Relaxed point defects in Na2Ba6Nb2P2O17 (P-3m1)

Each is one defect in a periodic cell, named by the atoms that it adds and removes. Nearby atoms may have rearranged, and its site needn't be the most stable one. Unless it was free, the lattice is the bulk crystal's, which may come from another functional.

One O vacancy (Ba18Na6Nb6O50P6, charge +2), loosely relaxed in r2SCAN:
86
Lattice="8.7317 5.0412 0 0 10.0825 0 0 0 14.5713" pbc="T T T"
O 4.329 7.534 0.02
O 2.949 10.084 0.032
O 4.385 12.567 0.034
O 7.28 12.647 0.021
Ba 2.937 5.061 0.063
Ba 5.804 10.091 0.146
Ba 8.722 15.09 0.062
Nb 5.803 6.724 1.291
Nb 2.967 11.729 1.327
Nb 8.717 11.774 1.292
O 1.465 0.933 2.266
O 2.837 3.305 2.266
O 1.366 5.871 2.298
O 7.239 5.96 2.299
Ba 5.832 3.398 2.357
O 4.448 5.92 2.367
O 0.008 8.31 2.365
O 5.8 8.326 2.35
Ba 2.883 8.371 2.356
Ba 8.718 8.409 2.398
O 7.328 10.979 2.352
O 4.271 10.974 2.455
Na 0.011 0.017 3.721
Na 2.9 5.021 3.721
Na 5.826 10.077 3.77
Ba 0.012 6.708 4.702
Ba 5.839 6.717 4.703
Ba 2.918 11.757 4.735
O 7.535 9.092 5
O 4.604 4.042 5.052
O 1.711 9.114 5.052
O 0.047 1.882 5.242
O 1.303 4.058 5.244
O 2.946 6.933 5.205
O 7.111 14.144 5.207
O 4.213 9.103 5.285
O 5.863 11.962 5.285
P 0.001 3.359 5.719
P 2.911 8.393 5.738
P 5.828 13.445 5.739
O 5.692 3.509 7.25
O 2.716 8.435 7.249
O 8.528 8.517 7.219
O 2.84 1.715 7.335
Ba 3.109 5.008 7.283
O 5.605 6.846 7.341
Ba 0.129 9.928 7.284
Ba 5.988 9.983 7.283
O 8.513 11.883 7.342
P 0.013 6.704 8.844
P 5.842 6.717 8.844
P 2.95 11.738 8.85
O 7.132 5.938 9.194
O 1.333 5.976 9.195
O 4.232 10.999 9.33
O 2.977 3.092 9.448
O 4.638 5.968 9.496
O 0.06 8.121 9.495
O 5.928 8.132 9.491
O 1.721 10.998 9.454
O 7.562 10.962 9.492
Ba 0.09 3.307 9.76
Ba 2.934 8.363 9.866
Ba 5.865 13.441 9.876
Na 5.827 10.078 10.773
Na 2.832 5.004 10.879
Na 8.722 5.126 10.879
O 0.928 4.363 12.053
O 8.328 7.097 12.052
O 7.156 4.188 12.203
Ba 5.716 6.603 12.248
O 2.857 6.832 12.203
Ba 0.038 6.869 12.246
Ba 3.078 11.671 12.206
O 4.362 4.058 12.264
O 4.392 9.164 12.258
O 1.579 9.312 12.263
O 5.9 11.773 12.261
Nb 2.94 8.406 13.306
Nb 5.83 13.414 13.302
Nb 0.083 3.31 13.414
O 1.503 2.492 14.338
O 7.215 7.684 14.47
O 8.595 10.073 14.468
O 5.803 5.041 14.568
O 1.443 7.574 14.567

One O vacancy (Ba18Na6Nb6O50P6), loosely relaxed in r2SCAN:
86
Lattice="8.7317 5.0412 0 0 10.0825 0 0 0 14.5713" pbc="T T T"
Ba 0.001 0.003 -0.001
Ba 2.908 5.038 0.001
Ba 5.826 10.08 0.001
Nb 2.907 1.682 1.286
Nb -0.001 6.718 1.288
Nb 5.823 6.723 1.289
Ba 5.819 3.363 2.321
Ba 2.908 8.401 2.321
O 1.521 0.887 2.361
O 2.905 3.281 2.359
O 1.386 5.912 2.352
O 4.449 5.928 2.366
O 7.215 5.927 2.352
O 0.002 8.307 2.364
O 5.833 8.322 2.361
Ba 8.73 8.403 2.353
O 4.287 10.968 2.355
O 7.352 10.952 2.362
Na 2.921 5.047 3.731
Na 0 10.068 3.729
Na 5.806 10.091 3.727
Ba 2.84 1.721 4.677
Ba 0 6.641 4.678
Ba 5.891 6.762 4.677
O 4.572 4.101 5.182
O 2.925 6.954 5.176
O 1.645 9.113 5.182
O 4.154 9.144 5.175
O 5.801 11.995 5.176
O 7.082 14.154 5.175
O 1.262 4.093 5.299
O 8.729 6.943 5.302
O 7.463 9.134 5.325
P 5.82 3.361 5.731
P 2.909 8.403 5.731
P 0.002 3.359 5.977
Ba 3.056 5.131 7.271
O 5.672 6.63 7.298
O 0.005 6.898 7.299
O 2.915 8.4 7.259
Ba 5.668 10.17 7.27
O 3.07 11.671 7.299
O 5.826 13.441 7.259
Ba 8.725 14.951 7.271
P 0.001 6.727 8.813
P 5.817 6.718 8.813
P 2.917 11.759 8.812
O 1.623 0.97 9.297
O 2.881 3.15 9.297
O 1.259 5.961 9.302
O 7.109 6.012 9.302
O 5.852 8.191 9.298
O 7.475 11.001 9.298
O 4.6 6.016 9.485
O 0 8.131 9.486
O 4.131 11.058 9.489
Ba 0 3.36 9.835
Ba 5.822 3.362 9.921
Ba 2.91 8.401 9.921
Na 0.001 0.002 10.84
Na 2.91 5.039 10.84
Na 5.825 10.08 10.839
O 0.001 1.773 12.168
O 4.432 4.139 12.204
O 1.375 4.154 12.167
O 7.192 4.174 12.201
O 2.892 6.808 12.202
O 1.543 9.215 12.203
O 4.3 9.18 12.2
O 7.357 9.195 12.172
O 5.843 11.85 12.201
Ba 0.004 6.721 12.259
Ba 5.825 6.719 12.259
Ba 2.913 11.762 12.261
Nb 0.001 3.36 13.261
Nb 2.912 8.401 13.291
Nb 5.823 13.443 13.291
O 1.453 2.521 14.555
O 0 5.039 14.553
O 5.819 5.042 14.567
O 1.453 7.563 14.566
O 4.366 7.56 14.568
O 7.277 7.562 14.553
O 2.913 10.083 14.566
O 4.367 12.6 14.565
O 7.278 12.604 14.569

One O vacancy (Ba18Na6Nb6O50P6, charge +1, atomic moments summing to 0.6 μB), loosely relaxed in r2SCAN:
86
Lattice="8.7317 5.0412 0 0 10.0825 0 0 0 14.5713" pbc="T T T"
O 5.807 5.028 0.011
O 1.46 7.582 0.01
O 2.939 10.093 0.029
O 4.371 12.573 0.027
Ba 2.924 5.053 0.072
Ba 5.827 10.079 0.078
Ba 8.729 15.106 0.073
Nb 5.823 6.733 1.287
Nb 2.949 11.741 1.317
Nb 8.723 11.756 1.286
O 1.49 0.909 2.318
O 2.87 3.299 2.313
Ba 0.004 3.358 2.324
Ba 5.831 3.38 2.339
O 5.796 8.334 2.34
Ba 2.899 8.384 2.339
O 7.324 10.98 2.343
O 8.72 13.364 2.35
O 1.37 5.919 2.364
O 4.43 5.933 2.352
O 7.202 5.938 2.365
O 4.27 10.979 2.443
Na 2.913 5.034 3.733
Na 0.008 10.084 3.733
Na 5.828 10.078 3.748
Ba 0.017 6.708 4.678
Ba 5.841 6.712 4.678
Ba 2.915 11.76 4.703
O 7.532 9.091 4.993
O 4.613 4.046 5.062
O 1.711 9.101 5.062
O 1.305 4.059 5.248
O 2.952 6.926 5.246
O 7.119 14.142 5.239
O 0.046 1.879 5.256
O 4.215 9.101 5.265
O 5.867 11.961 5.271
P -0.001 3.361 5.71
P 2.921 8.396 5.746
P 5.831 13.437 5.746
O 8.52 8.53 7.211
O 2.833 1.733 7.33
O 5.681 3.468 7.259
Ba 3.117 4.986 7.284
O 5.593 6.817 7.332
O 2.752 8.478 7.26
Ba 0.146 9.925 7.284
Ba 5.965 9.994 7.279
O 8.539 11.92 7.332
P 0.023 6.715 8.835
P 5.839 6.706 8.835
P 2.954 11.739 8.845
O 7.138 5.94 9.18
O 1.335 5.971 9.179
O 4.237 10.996 9.31
O 1.726 10.996 9.448
O 2.983 3.089 9.455
O 4.643 5.96 9.503
O 0.071 8.121 9.507
O 5.922 8.129 9.466
O 7.563 10.971 9.461
Ba 0.085 3.312 9.759
Ba 2.94 8.379 9.899
Ba 5.856 13.429 9.899
Na 5.858 10.062 10.822
Na 2.86 5.023 10.871
Na 8.722 5.095 10.871
O 1.023 4.341 12.026
O 8.396 7.026 12.026
O 7.141 4.198 12.194
O 2.847 6.841 12.194
O 4.347 9.186 12.231
O 5.862 11.81 12.229
O 4.351 4.091 12.279
Ba 5.729 6.637 12.269
Ba 0.028 6.845 12.269
O 1.546 9.312 12.277
Ba 3.024 11.698 12.255
Nb 0.056 3.329 13.312
Nb 2.92 8.412 13.306
Nb 5.818 13.432 13.306
O 1.436 2.531 14.492
O 7.247 7.573 14.54
O 8.708 10.103 14.54
O 4.34 7.547 14.564
O 7.277 12.633 14.564
